Relaxed structures: Im-3m Nb(100) on Fm-3m HfN(100)

1 cell of Nb(100) on 1 of HfN(100), with [010] along [011]; the film is strained by −3.1% and −3.1% in the plane and +3.7% along its normal. The learned potential PET-MAD placed the film on the substrate, for up to three pairs of terminations. DFT then relaxed up to 6 Å on each side of the interface, with the rest of the substrate held and the rest of the film rigid, and the same atoms of each slab alone.

The interface (Hf6N6Nb7), relaxed in r2SCAN+rVV10:
19
Lattice="3.192 0 0 0 3.192 0 0 0 38.4" pbc="T T F"
N 0.007 0 7.44
Hf 1.601 1.596 7.641
N 1.6 1.595 9.779
Hf 0.002 3.191 9.8
N 0 0 12.052
Hf 1.596 1.596 12.052
Hf 0.001 0 14.285
N 1.596 1.596 14.304
N 0.002 0.001 16.572
Hf 1.598 1.597 16.569
N 1.599 1.598 18.707
Hf 0.003 0.002 18.914
Nb 1.601 1.598 20.945
Nb 0.008 0.003 22.598
Nb 1.608 1.599 24.284
Nb 0.015 0.004 26.029
Nb 1.609 1.599 27.738
Nb 0.013 0.001 29.43
Nb 1.608 1.595 31.004

The strained slab of Im-3m Nb(100) alone (Nb7), relaxed in r2SCAN+rVV10:
7
Lattice="3.192 0 0 0 3.192 0 0 0 23.04" pbc="T T F"
Nb 1.632 1.609 6.473
Nb 0.036 0.013 8.09
Nb 1.632 1.609 9.748
Nb 0.035 0.013 11.518
Nb 1.629 1.608 13.227
Nb 0.033 0.011 14.918
Nb 1.628 1.604 16.493
